Relaxed structures from a DFT study of the reaction GaCH3(g) → GaCH3* (adsorption of a growth species) on clean Si(001)-2×1, with its top layer of Ge

They can include metastable forms, forms that only their symmetry keeps from distorting, and reference structures, such as a clean host or a free molecule. Many lattices were held, and may come from another functional. Learned potentials proposed many of the starting structures, and made any amorphous part.

A slab (1 C, 1 Ga, 16 Ge, 35 H and 96 Si atoms), relaxed in r2SCAN+rVV10 with the first 64 atoms held:
149
Lattice="15.3748 0 0 0 15.3748 0 0 0 25" pbc="T T F"
H 1.922 0.789 6
H 5.766 0.789 6
H 9.609 0.789 6
H 13.453 0.789 6
H 1.922 3.055 6
H 5.766 3.055 6
H 9.609 3.055 6
H 13.453 3.055 6
H 1.922 4.633 6
H 5.766 4.633 6
H 9.609 4.633 6
H 13.453 4.633 6
H 1.922 6.899 6
H 5.766 6.899 6
H 9.609 6.899 6
H 13.453 6.899 6
H 1.922 8.476 6
H 5.766 8.476 6
H 9.609 8.476 6
H 13.453 8.476 6
H 1.922 10.742 6
H 5.766 10.742 6
H 9.609 10.742 6
H 13.453 10.742 6
H 1.922 12.32 6
H 5.766 12.32 6
H 9.609 12.32 6
H 13.453 12.32 6
H 1.922 14.586 6
H 5.766 14.586 6
H 9.609 14.586 6
H 13.453 14.586 6
Si 1.922 1.922 6.968
Si 5.766 1.922 6.968
Si 9.609 1.922 6.968
Si 13.453 1.922 6.968
Si 1.922 5.766 6.968
Si 5.766 5.766 6.968
Si 9.609 5.766 6.968
Si 13.453 5.766 6.968
Si 1.922 9.609 6.968
Si 5.766 9.609 6.968
Si 9.609 9.609 6.968
Si 13.453 9.609 6.968
Si 1.922 13.453 6.968
Si 5.766 13.453 6.968
Si 9.609 13.453 6.968
Si 13.453 13.453 6.968
Si 0 1.922 8.327
Si 3.844 1.922 8.327
Si 7.687 1.922 8.327
Si 11.531 1.922 8.327
Si 0 5.766 8.327
Si 3.844 5.766 8.327
Si 7.687 5.766 8.327
Si 11.531 5.766 8.327
Si 0 9.609 8.327
Si 3.844 9.609 8.327
Si 7.687 9.609 8.327
Si 11.531 9.609 8.327
Si 0 13.453 8.327
Si 3.844 13.453 8.327
Si 7.687 13.453 8.327
Si 11.531 13.453 8.327
Si 3.903 0 9.684
Si 11.579 -0.002 9.693
Si 3.863 3.843 9.682
Si 7.649 3.848 9.691
Si 11.547 3.847 9.685
Si 15.325 3.845 9.684
Si 3.887 7.686 9.679
Si 7.655 7.676 9.665
Si 11.571 7.685 9.679
Si 15.358 7.683 9.675
Si 3.855 11.534 9.679
Si 7.63 11.538 9.676
Si 11.542 11.533 9.681
Si 15.325 11.537 9.677
Si 7.693 15.372 9.695
Si 15.356 15.372 9.691
Si 9.604 7.674 10.934
Si 1.95 0.004 10.957
Si 1.904 3.845 10.958
Si 9.6 3.849 10.984
Si 1.938 7.689 10.956
Si 1.898 11.537 10.956
Si 9.576 11.559 10.95
Si 9.645 15.352 11.001
Si 5.749 3.838 11.118
Si 13.429 3.84 11.122
Si 5.782 7.682 11.108
Si 13.474 7.681 11.102
Si 5.737 11.541 11.108
Si 13.435 11.549 11.106
Si 5.802 15.372 11.118
Si 13.47 15.361 11.135
Si 9.541 9.605 12.21
Si 1.929 1.925 12.294
Si 9.619 1.923 12.312
Si 1.928 5.768 12.29
Si 9.629 5.789 12.32
Si 1.909 9.613 12.287
Si 1.934 13.458 12.292
Si 9.659 13.431 12.357
Si 5.78 1.919 12.517
Si 13.457 1.918 12.518
Si 5.766 5.762 12.509
Si 13.472 5.77 12.514
Si 5.746 9.611 12.483
Si 13.46 9.612 12.461
Si 5.794 13.453 12.517
Si 13.432 13.441 12.552
Si 11.396 9.594 13.58
Si 7.734 9.795 13.744
Si 3.779 1.795 13.787
Si 11.469 1.773 13.805
Si 0.082 2.049 13.787
Si 7.775 2.029 13.802
Si 0.088 5.638 13.788
Si 7.762 5.621 13.794
Si 11.49 5.85 13.819
Si 3.771 5.896 13.786
Si 3.762 9.483 13.768
Si 0.059 9.748 13.778
Si 0.082 13.33 13.776
Si 7.784 13.3 13.809
Si 3.789 13.589 13.778
Si 11.456 13.476 13.886
Ge 0.948 -0.001 14.596
Ge 2.912 3.843 14.6
Ge 10.592 3.804 14.641
Ge 0.937 7.7 14.586
Ge 8.501 7.73 14.552
Ge 2.925 11.54 14.581
Ge 8.649 15.349 14.612
Ge 10.765 11.438 15.02
Ge 10.901 7.787 15.154
Ge 3.332 0 15.398
Ge 0.527 3.843 15.403
Ge 8.202 3.831 15.417
Ge 3.32 7.699 15.394
Ge 0.544 11.542 15.382
Ge 8.217 11.497 15.425
Ge 11.022 15.35 15.409
Ga 11.893 9.778 16.425
H 14.121 8.603 16.752
C 13.554 9.31 17.366
H 14.162 10.192 17.569
H 13.288 8.817 18.305

A slab (1 C, 1 Ga, 16 Ge, 35 H and 96 Si atoms), relaxed in r2SCAN+rVV10 with the first 64 atoms held:
149
Lattice="15.3748 0 0 0 15.3748 0 0 0 25" pbc="T T F"
H 1.922 0.789 6
H 5.766 0.789 6
H 9.609 0.789 6
H 13.453 0.789 6
H 1.922 3.055 6
H 5.766 3.055 6
H 9.609 3.055 6
H 13.453 3.055 6
H 1.922 4.633 6
H 5.766 4.633 6
H 9.609 4.633 6
H 13.453 4.633 6
H 1.922 6.899 6
H 5.766 6.899 6
H 9.609 6.899 6
H 13.453 6.899 6
H 1.922 8.476 6
H 5.766 8.476 6
H 9.609 8.476 6
H 13.453 8.476 6
H 1.922 10.742 6
H 5.766 10.742 6
H 9.609 10.742 6
H 13.453 10.742 6
H 1.922 12.32 6
H 5.766 12.32 6
H 9.609 12.32 6
H 13.453 12.32 6
H 1.922 14.586 6
H 5.766 14.586 6
H 9.609 14.586 6
H 13.453 14.586 6
Si 1.922 1.922 6.968
Si 5.766 1.922 6.968
Si 9.609 1.922 6.968
Si 13.453 1.922 6.968
Si 1.922 5.766 6.968
Si 5.766 5.766 6.968
Si 9.609 5.766 6.968
Si 13.453 5.766 6.968
Si 1.922 9.609 6.968
Si 5.766 9.609 6.968
Si 9.609 9.609 6.968
Si 13.453 9.609 6.968
Si 1.922 13.453 6.968
Si 5.766 13.453 6.968
Si 9.609 13.453 6.968
Si 13.453 13.453 6.968
Si 0 1.922 8.327
Si 3.844 1.922 8.327
Si 7.687 1.922 8.327
Si 11.531 1.922 8.327
Si 0 5.766 8.327
Si 3.844 5.766 8.327
Si 7.687 5.766 8.327
Si 11.531 5.766 8.327
Si 0 9.609 8.327
Si 3.844 9.609 8.327
Si 7.687 9.609 8.327
Si 11.531 9.609 8.327
Si 0 13.453 8.327
Si 3.844 13.453 8.327
Si 7.687 13.453 8.327
Si 11.531 13.453 8.327
Si 3.861 0.003 9.691
Si 7.639 0.002 9.693
Si 11.526 0.003 9.695
Si 15.315 0 9.685
Si 3.893 3.838 9.677
Si 7.675 3.842 9.681
Si 11.589 3.836 9.675
Si 15.364 3.841 9.679
Si 3.858 7.692 9.675
Si 7.645 7.689 9.678
Si 11.564 7.698 9.665
Si 15.33 7.689 9.679
Si 3.892 11.53 9.684
Si 7.67 11.528 9.685
Si 11.571 11.527 9.69
Si 15.357 11.531 9.682
Si 9.642 3.814 10.948
Si 9.613 7.698 10.93
Si 9.573 0.026 11
Si 1.947 3.838 10.956
Si 1.904 7.686 10.957
Si 1.94 11.531 10.96
Si 9.619 11.527 10.981
Si 1.893 15.373 10.958
Si 5.748 0.015 11.135
Si 13.417 0.003 11.119
Si 5.782 3.826 11.106
Si 13.482 3.833 11.107
Si 5.742 7.693 11.101
Si 13.437 7.691 11.108
Si 5.788 11.535 11.122
Si 13.471 11.537 11.117
Si 9.675 5.768 12.206
Si 1.91 1.918 12.294
Si 1.934 5.762 12.288
Si 1.913 9.607 12.292
Si 9.589 9.584 12.313
Si 1.914 13.452 12.295
Si 9.601 13.454 12.308
Si 9.559 1.945 12.358
Si 13.425 1.922 12.519
Si 5.756 5.763 12.462
Si 13.472 5.762 12.483
Si 5.744 9.604 12.512
Si 13.453 9.612 12.508
Si 5.76 13.458 12.517
Si 13.44 13.456 12.517
Si 5.786 1.934 12.552
Si 7.821 5.78 13.577
Si 11.481 5.578 13.741
Si 0.055 1.783 13.782
Si 3.762 2.041 13.779
Si 11.433 2.077 13.809
Si 3.783 5.626 13.78
Si 0.083 5.882 13.768
Si 0.07 9.475 13.788
Si 7.727 9.527 13.812
Si 3.754 9.732 13.789
Si 11.454 9.753 13.788
Si 3.761 13.325 13.788
Si 11.445 13.347 13.799
Si 0.065 13.574 13.787
Si 7.748 13.609 13.8
Si 7.761 1.903 13.886
Ge 10.712 7.645 14.543
Ge 2.897 -0.001 14.606
Ge 10.57 0.026 14.612
Ge 0.924 3.828 14.592
Ge 2.906 7.672 14.596
Ge 0.93 11.526 14.606
Ge 8.626 11.574 14.629
Ge 8.448 3.942 15.023
Ge 8.314 7.59 15.147
Ge 8.196 0.027 15.406
Ge 3.308 3.829 15.384
Ge 10.997 3.879 15.424
Ge 0.517 7.668 15.393
Ge 3.319 11.529 15.401
Ge 11.012 11.543 15.41
Ge 0.509 15.369 15.399
Ga 7.323 5.607 16.429
H 5.079 6.755 16.719
C 5.659 6.085 17.36
H 5.065 5.203 17.604
H 5.922 6.623 18.275

A slab (1 C, 1 Ga, 16 Ge, 35 H and 96 Si atoms), relaxed in r2SCAN+rVV10 with the first 64 atoms held:
149
Lattice="15.3748 0 0 0 15.3748 0 0 0 25" pbc="T T F"
H 1.922 0.789 6
H 5.766 0.789 6
H 9.609 0.789 6
H 13.453 0.789 6
H 1.922 3.055 6
H 5.766 3.055 6
H 9.609 3.055 6
H 13.453 3.055 6
H 1.922 4.633 6
H 5.766 4.633 6
H 9.609 4.633 6
H 13.453 4.633 6
H 1.922 6.899 6
H 5.766 6.899 6
H 9.609 6.899 6
H 13.453 6.899 6
H 1.922 8.476 6
H 5.766 8.476 6
H 9.609 8.476 6
H 13.453 8.476 6
H 1.922 10.742 6
H 5.766 10.742 6
H 9.609 10.742 6
H 13.453 10.742 6
H 1.922 12.32 6
H 5.766 12.32 6
H 9.609 12.32 6
H 13.453 12.32 6
H 1.922 14.586 6
H 5.766 14.586 6
H 9.609 14.586 6
H 13.453 14.586 6
Si 1.922 1.922 6.968
Si 5.766 1.922 6.968
Si 9.609 1.922 6.968
Si 13.453 1.922 6.968
Si 1.922 5.766 6.968
Si 5.766 5.766 6.968
Si 9.609 5.766 6.968
Si 13.453 5.766 6.968
Si 1.922 9.609 6.968
Si 5.766 9.609 6.968
Si 9.609 9.609 6.968
Si 13.453 9.609 6.968
Si 1.922 13.453 6.968
Si 5.766 13.453 6.968
Si 9.609 13.453 6.968
Si 13.453 13.453 6.968
Si 0 1.922 8.327
Si 3.844 1.922 8.327
Si 7.687 1.922 8.327
Si 11.531 1.922 8.327
Si 0 5.766 8.327
Si 3.844 5.766 8.327
Si 7.687 5.766 8.327
Si 11.531 5.766 8.327
Si 0 9.609 8.327
Si 3.844 9.609 8.327
Si 7.687 9.609 8.327
Si 11.531 9.609 8.327
Si 0 13.453 8.327
Si 3.844 13.453 8.327
Si 7.687 13.453 8.327
Si 11.531 13.453 8.327
Si 3.893 -0.001 9.685
Si 15.358 0.001 9.683
Si 3.864 3.847 9.691
Si 7.64 3.845 9.693
Si 11.526 3.846 9.695
Si 15.316 3.843 9.683
Si 3.893 7.682 9.677
Si 7.676 7.685 9.681
Si 11.59 7.68 9.675
Si 15.366 7.685 9.679
Si 3.86 11.535 9.675
Si 7.647 11.533 9.678
Si 11.566 11.542 9.665
Si 15.332 11.533 9.679
Si 7.672 15.372 9.685
Si 11.571 15.371 9.691
Si 9.643 7.657 10.947
Si 9.614 11.542 10.93
Si 1.941 0 10.961
Si 1.894 3.841 10.955
Si 9.573 3.867 11.001
Si 1.948 7.684 10.958
Si 1.906 11.531 10.957
Si 9.619 15.369 10.982
Si 5.79 0.003 11.122
Si 13.472 0.005 11.117
Si 13.417 3.845 11.118
Si 5.75 3.858 11.136
Si 5.783 7.668 11.106
Si 13.484 7.677 11.106
Si 5.745 11.535 11.101
Si 13.438 11.537 11.107
Si 9.678 9.611 12.203
Si 1.916 1.922 12.294
Si 9.601 1.92 12.312
Si 1.91 5.76 12.291
Si 1.936 9.608 12.29
Si 9.592 13.427 12.316
Si 1.915 13.451 12.293
Si 9.561 5.788 12.358
Si 5.763 1.925 12.518
Si 13.441 1.924 12.516
Si 13.427 5.765 12.515
Si 5.76 9.604 12.462
Si 13.475 9.607 12.48
Si 5.748 13.447 12.513
Si 13.455 13.456 12.508
Si 5.79 5.777 12.554
Si 7.825 9.618 13.576
Si 11.486 9.419 13.736
Si 3.763 1.791 13.787
Si 11.446 1.814 13.801
Si 0.067 2.044 13.785
Si 7.75 2.075 13.806
Si 0.055 5.623 13.778
Si 3.763 5.88 13.774
Si 11.437 5.92 13.806
Si 3.787 9.467 13.781
Si 0.082 9.732 13.769
Si 0.072 13.317 13.789
Si 7.73 13.371 13.815
Si 3.757 13.572 13.788
Si 11.458 13.597 13.79
Si 7.766 5.747 13.891
Ge 10.72 11.486 14.536
Ge 8.627 0.043 14.639
Ge 2.898 3.839 14.604
Ge 10.575 3.87 14.613
Ge 0.919 7.673 14.579
Ge 2.916 11.512 14.602
Ge 0.932 15.37 14.599
Ge 8.456 7.788 15.027
Ge 8.321 11.428 15.139
Ge 11.017 0.011 15.416
Ge 0.511 3.838 15.399
Ge 8.201 3.871 15.412
Ge 3.298 7.664 15.377
Ge 11.007 7.723 15.42
Ge 0.525 11.514 15.399
Ge 3.318 15.37 15.399
Ga 7.365 9.459 16.456
H 4.862 9.517 16.909
C 5.733 9.853 17.479
H 5.66 10.922 17.681
H 5.754 9.299 18.421

A slab (1 C, 1 Ga, 16 Ge, 35 H and 96 Si atoms), relaxed in r2SCAN+rVV10 with the first 64 atoms held:
149
Lattice="15.3748 0 0 0 15.3748 0 0 0 25" pbc="T T F"
H 1.922 0.789 6
H 5.766 0.789 6
H 9.609 0.789 6
H 13.453 0.789 6
H 1.922 3.055 6
H 5.766 3.055 6
H 9.609 3.055 6
H 13.453 3.055 6
H 1.922 4.633 6
H 5.766 4.633 6
H 9.609 4.633 6
H 13.453 4.633 6
H 1.922 6.899 6
H 5.766 6.899 6
H 9.609 6.899 6
H 13.453 6.899 6
H 1.922 8.476 6
H 5.766 8.476 6
H 9.609 8.476 6
H 13.453 8.476 6
H 1.922 10.742 6
H 5.766 10.742 6
H 9.609 10.742 6
H 13.453 10.742 6
H 1.922 12.32 6
H 5.766 12.32 6
H 9.609 12.32 6
H 13.453 12.32 6
H 1.922 14.586 6
H 5.766 14.586 6
H 9.609 14.586 6
H 13.453 14.586 6
Si 1.922 1.922 6.968
Si 5.766 1.922 6.968
Si 9.609 1.922 6.968
Si 13.453 1.922 6.968
Si 1.922 5.766 6.968
Si 5.766 5.766 6.968
Si 9.609 5.766 6.968
Si 13.453 5.766 6.968
Si 1.922 9.609 6.968
Si 5.766 9.609 6.968
Si 9.609 9.609 6.968
Si 13.453 9.609 6.968
Si 1.922 13.453 6.968
Si 5.766 13.453 6.968
Si 9.609 13.453 6.968
Si 13.453 13.453 6.968
Si 0 1.922 8.327
Si 3.844 1.922 8.327
Si 7.687 1.922 8.327
Si 11.531 1.922 8.327
Si 0 5.766 8.327
Si 3.844 5.766 8.327
Si 7.687 5.766 8.327
Si 11.531 5.766 8.327
Si 0 9.609 8.327
Si 3.844 9.609 8.327
Si 7.687 9.609 8.327
Si 11.531 9.609 8.327
Si 0 13.453 8.327
Si 3.844 13.453 8.327
Si 7.687 13.453 8.327
Si 11.531 13.453 8.327
Si 3.871 0.003 9.677
Si 7.678 0.003 9.675
Si 3.851 3.844 9.679
Si 7.634 3.843 9.682
Si 11.547 3.843 9.689
Si 15.324 3.844 9.683
Si 3.871 7.684 9.675
Si 7.678 7.685 9.674
Si 11.595 7.691 9.692
Si 15.359 7.69 9.69
Si 3.846 11.531 9.674
Si 7.636 11.531 9.674
Si 11.564 11.531 9.682
Si 15.327 11.531 9.687
Si 11.595 15.371 9.693
Si 15.36 15.371 9.693
Si 9.597 11.532 10.935
Si 9.638 0.005 10.959
Si 1.897 3.843 10.961
Si 9.581 3.842 10.963
Si 1.933 7.701 10.98
Si 9.637 7.68 10.958
Si 1.898 11.535 10.967
Si 1.933 15.361 10.984
Si 5.781 0.028 11.074
Si 5.736 3.843 11.107
Si 13.433 3.841 11.126
Si 5.78 7.659 11.071
Si 13.484 7.703 11.15
Si 5.737 11.533 11.09
Si 13.439 11.529 11.138
Si 13.483 15.352 11.153
Si 1.92 1.924 12.297
Si 9.61 1.92 12.306
Si 1.919 5.764 12.294
Si 9.608 5.765 12.302
Si 1.937 9.625 12.309
Si 9.62 9.62 12.273
Si 1.944 13.44 12.318
Si 9.617 13.442 12.274
Si 5.718 9.574 12.43
Si 5.721 13.488 12.436
Si 5.75 1.926 12.498
Si 13.471 1.916 12.527
Si 5.749 5.762 12.496
Si 13.468 5.766 12.526
Si 13.487 9.634 12.569
Si 13.488 13.419 12.577
Si 3.773 9.525 13.742
Si 7.707 9.679 13.669
Si 7.71 13.415 13.672
Si 3.782 13.543 13.748
Si 3.768 1.793 13.788
Si 11.465 1.796 13.792
Si 0.091 2.036 13.808
Si 7.74 2.069 13.779
Si 0.089 5.638 13.807
Si 7.739 5.639 13.775
Si 3.766 5.892 13.784
Si 11.46 5.883 13.788
Si 11.432 9.493 13.813
Si 11.429 13.555 13.815
Si 0.135 9.777 13.858
Si 0.14 13.272 13.864
Ge 8.608 0.035 14.601
Ge 2.915 3.842 14.609
Ge 10.592 3.84 14.61
Ge 0.977 7.692 14.593
Ge 8.599 7.68 14.596
Ge 0.982 15.358 14.602
Ge 10.533 11.52 14.711
Ge 3.483 11.549 15.006
Ge 7.956 11.56 15.17
Ge 10.99 0.001 15.401
Ge 0.529 3.838 15.416
Ge 8.198 3.856 15.393
Ge 3.359 7.714 15.354
Ge 10.98 7.678 15.398
Ge 3.369 15.345 15.362
Ge 0.78 11.515 15.526
Ga 5.551 10.981 16.277
H 6.374 8.745 17.157
C 5.939 9.623 17.645
H 5.017 9.322 18.145
H 6.656 10.011 18.373

A slab (1 C, 1 Ga, 16 Ge, 35 H and 96 Si atoms), relaxed in r2SCAN+rVV10 with the first 64 atoms held:
149
Lattice="15.3748 0 0 0 15.3748 0 0 0 25" pbc="T T F"
H 1.922 0.789 6
H 5.766 0.789 6
H 9.609 0.789 6
H 13.453 0.789 6
H 1.922 3.055 6
H 5.766 3.055 6
H 9.609 3.055 6
H 13.453 3.055 6
H 1.922 4.633 6
H 5.766 4.633 6
H 9.609 4.633 6
H 13.453 4.633 6
H 1.922 6.899 6
H 5.766 6.899 6
H 9.609 6.899 6
H 13.453 6.899 6
H 1.922 8.476 6
H 5.766 8.476 6
H 9.609 8.476 6
H 13.453 8.476 6
H 1.922 10.742 6
H 5.766 10.742 6
H 9.609 10.742 6
H 13.453 10.742 6
H 1.922 12.32 6
H 5.766 12.32 6
H 9.609 12.32 6
H 13.453 12.32 6
H 1.922 14.586 6
H 5.766 14.586 6
H 9.609 14.586 6
H 13.453 14.586 6
Si 1.922 1.922 6.968
Si 5.766 1.922 6.968
Si 9.609 1.922 6.968
Si 13.453 1.922 6.968
Si 1.922 5.766 6.968
Si 5.766 5.766 6.968
Si 9.609 5.766 6.968
Si 13.453 5.766 6.968
Si 1.922 9.609 6.968
Si 5.766 9.609 6.968
Si 9.609 9.609 6.968
Si 13.453 9.609 6.968
Si 1.922 13.453 6.968
Si 5.766 13.453 6.968
Si 9.609 13.453 6.968
Si 13.453 13.453 6.968
Si 0 1.922 8.327
Si 3.844 1.922 8.327
Si 7.687 1.922 8.327
Si 11.531 1.922 8.327
Si 0 5.766 8.327
Si 3.844 5.766 8.327
Si 7.687 5.766 8.327
Si 11.531 5.766 8.327
Si 0 9.609 8.327
Si 3.844 9.609 8.327
Si 7.687 9.609 8.327
Si 11.531 9.609 8.327
Si 0 13.453 8.327
Si 3.844 13.453 8.327
Si 7.687 13.453 8.327
Si 11.531 13.453 8.327
Si 3.897 0 9.682
Si 7.68 0 9.679
Si 11.582 -0.001 9.682
Si 15.358 0 9.689
Si 3.853 3.841 9.674
Si 7.66 3.841 9.675
Si 11.546 3.846 9.691
Si 15.311 3.848 9.692
Si 3.895 7.687 9.674
Si 7.684 7.688 9.675
Si 11.578 7.687 9.686
Si 15.341 7.687 9.682
Si 3.854 11.534 9.675
Si 7.66 11.535 9.677
Si 11.547 11.528 9.693
Si 15.311 11.528 9.693
Si 1.934 7.689 10.936
Si 9.634 0 10.96
Si 1.894 3.839 10.957
Si 9.598 3.859 10.98
Si 9.633 7.692 10.967
Si 1.893 11.536 10.958
Si 9.598 11.518 10.983
Si 1.949 15.373 10.963
Si 5.794 0 11.108
Si 5.751 3.817 11.071
Si 13.423 3.86 11.15
Si 5.793 7.69 11.092
Si 13.466 7.686 11.137
Si 5.751 11.559 11.073
Si 13.472 15.371 11.125
Si 13.422 11.508 11.153
Si 1.92 1.923 12.301
Si 9.612 1.92 12.294
Si 1.908 5.778 12.275
Si 9.593 5.784 12.309
Si 1.912 9.599 12.273
Si 9.585 9.597 12.318
Si 1.919 13.45 12.306
Si 9.612 13.456 12.295
Si 5.812 5.731 12.433
Si 5.808 9.646 12.436
Si 5.781 1.92 12.495
Si 13.436 1.921 12.524
Si 13.435 13.446 12.527
Si 5.779 13.458 12.499
Si 13.419 5.791 12.57
Si 13.416 9.575 12.576
Si 7.758 5.683 13.743
Si 3.821 5.841 13.671
Si 3.818 9.576 13.67
Si 7.748 9.699 13.748
Si 3.789 1.801 13.773
Si 11.442 1.795 13.806
Si 0.068 2.033 13.786
Si 7.763 2.049 13.784
Si 0.096 5.646 13.816
Si 0.101 9.704 13.812
Si 0.065 13.318 13.794
Si 7.764 13.324 13.786
Si 3.789 13.602 13.781
Si 11.439 13.569 13.808
Si 11.395 5.936 13.857
Si 11.39 9.431 13.864
Ge 8.617 -0.001 14.607
Ge 2.925 3.84 14.593
Ge 10.555 3.851 14.59
Ge 10.547 11.516 14.602
Ge 2.918 11.568 14.604
Ge 0.937 15.363 14.607
Ge 0.997 7.672 14.715
Ge 8.048 7.707 15.008
Ge 3.57 7.723 15.17
Ge 3.329 0.016 15.39
Ge 0.545 3.827 15.397
Ge 8.175 3.87 15.353
Ge 0.535 11.523 15.402
Ge 8.159 11.502 15.362
Ge 11.002 15.371 15.416
Ge 10.751 7.674 15.526
Ga 5.971 7.134 16.264
H 5.033 4.928 17.1
C 5.558 5.749 17.598
H 6.476 5.36 18.043
H 4.906 6.159 18.373

A slab (1 C, 1 Ga, 16 Ge, 35 H and 96 Si atoms), relaxed in r2SCAN+rVV10 with the first 64 atoms held:
149
Lattice="15.3748 0 0 0 15.3748 0 0 0 25" pbc="T T F"
H 1.922 0.789 6
H 5.766 0.789 6
H 9.609 0.789 6
H 13.453 0.789 6
H 1.922 3.055 6
H 5.766 3.055 6
H 9.609 3.055 6
H 13.453 3.055 6
H 1.922 4.633 6
H 5.766 4.633 6
H 9.609 4.633 6
H 13.453 4.633 6
H 1.922 6.899 6
H 5.766 6.899 6
H 9.609 6.899 6
H 13.453 6.899 6
H 1.922 8.476 6
H 5.766 8.476 6
H 9.609 8.476 6
H 13.453 8.476 6
H 1.922 10.742 6
H 5.766 10.742 6
H 9.609 10.742 6
H 13.453 10.742 6
H 1.922 12.32 6
H 5.766 12.32 6
H 9.609 12.32 6
H 13.453 12.32 6
H 1.922 14.586 6
H 5.766 14.586 6
H 9.609 14.586 6
H 13.453 14.586 6
Si 1.922 1.922 6.968
Si 5.766 1.922 6.968
Si 9.609 1.922 6.968
Si 13.453 1.922 6.968
Si 1.922 5.766 6.968
Si 5.766 5.766 6.968
Si 9.609 5.766 6.968
Si 13.453 5.766 6.968
Si 1.922 9.609 6.968
Si 5.766 9.609 6.968
Si 9.609 9.609 6.968
Si 13.453 9.609 6.968
Si 1.922 13.453 6.968
Si 5.766 13.453 6.968
Si 9.609 13.453 6.968
Si 13.453 13.453 6.968
Si 0 1.922 8.327
Si 3.844 1.922 8.327
Si 7.687 1.922 8.327
Si 11.531 1.922 8.327
Si 0 5.766 8.327
Si 3.844 5.766 8.327
Si 7.687 5.766 8.327
Si 11.531 5.766 8.327
Si 0 9.609 8.327
Si 3.844 9.609 8.327
Si 7.687 9.609 8.327
Si 11.531 9.609 8.327
Si 0 13.453 8.327
Si 3.844 13.453 8.327
Si 7.687 13.453 8.327
Si 11.531 13.453 8.327
Si 3.851 0 9.679
Si 7.634 0 9.682
Si 11.547 0 9.689
Si 15.324 0 9.683
Si 3.871 3.84 9.677
Si 7.678 3.84 9.675
Si 11.596 3.847 9.693
Si 15.36 3.847 9.693
Si 3.847 7.687 9.675
Si 7.637 7.688 9.674
Si 11.565 7.688 9.683
Si 15.328 7.688 9.687
Si 3.871 11.534 9.675
Si 7.679 11.534 9.674
Si 11.595 11.527 9.692
Si 15.36 11.528 9.691
Si 9.597 7.687 10.936
Si 1.897 0 10.961
Si 9.582 0.001 10.964
Si 9.639 3.838 10.958
Si 1.933 3.858 10.984
Si 1.899 7.683 10.967
Si 1.934 11.517 10.981
Si 9.637 11.536 10.958
Si 5.737 0 11.107
Si 13.434 0.003 11.126
Si 5.781 3.815 11.073
Si 5.739 7.685 11.09
Si 13.441 7.688 11.138
Si 13.484 11.514 11.15
Si 5.781 11.558 11.07
Si 13.485 3.867 11.153
Si 1.92 1.92 12.296
Si 9.612 1.924 12.306
Si 1.947 5.778 12.319
Si 9.62 5.776 12.272
Si 1.939 9.592 12.309
Si 9.622 9.597 12.276
Si 1.919 13.455 12.296
Si 9.609 13.452 12.301
Si 5.723 5.729 12.434
Si 5.72 9.644 12.431
Si 5.751 1.917 12.499
Si 13.472 1.928 12.527
Si 5.75 13.455 12.494
Si 13.47 13.452 12.525
Si 13.492 5.799 12.576
Si 13.489 9.583 12.571
Si 3.785 5.679 13.748
Si 7.713 5.797 13.668
Si 7.708 9.537 13.672
Si 3.776 9.694 13.741
Si 0.092 1.806 13.808
Si 7.742 1.771 13.781
Si 3.768 2.052 13.786
Si 11.467 2.054 13.793
Si 11.432 5.669 13.812
Si 11.435 9.73 13.816
Si 3.768 13.327 13.784
Si 11.462 13.34 13.786
Si 0.09 13.577 13.808
Si 7.741 13.573 13.773
Si 0.143 5.944 13.865
Si 0.139 9.438 13.859
Ge 2.914 0.002 14.608
Ge 10.594 0.009 14.608
Ge 8.613 3.805 14.602
Ge 0.985 3.858 14.603
Ge 0.98 11.523 14.595
Ge 8.604 11.535 14.6
Ge 10.538 7.702 14.713
Ge 3.497 7.673 15.008
Ge 7.962 7.651 15.165
Ge 0.529 0.003 15.415
Ge 3.373 3.875 15.361
Ge 10.996 3.85 15.401
Ge 3.363 11.505 15.353
Ge 10.988 11.548 15.398
Ge 8.201 15.357 15.391
Ge 0.79 7.7 15.526
Ga 5.577 8.225 16.279
H 6.634 10.319 17.278
C 5.97 9.548 17.679
H 5.048 10.016 18.03
H 6.48 9.054 18.511
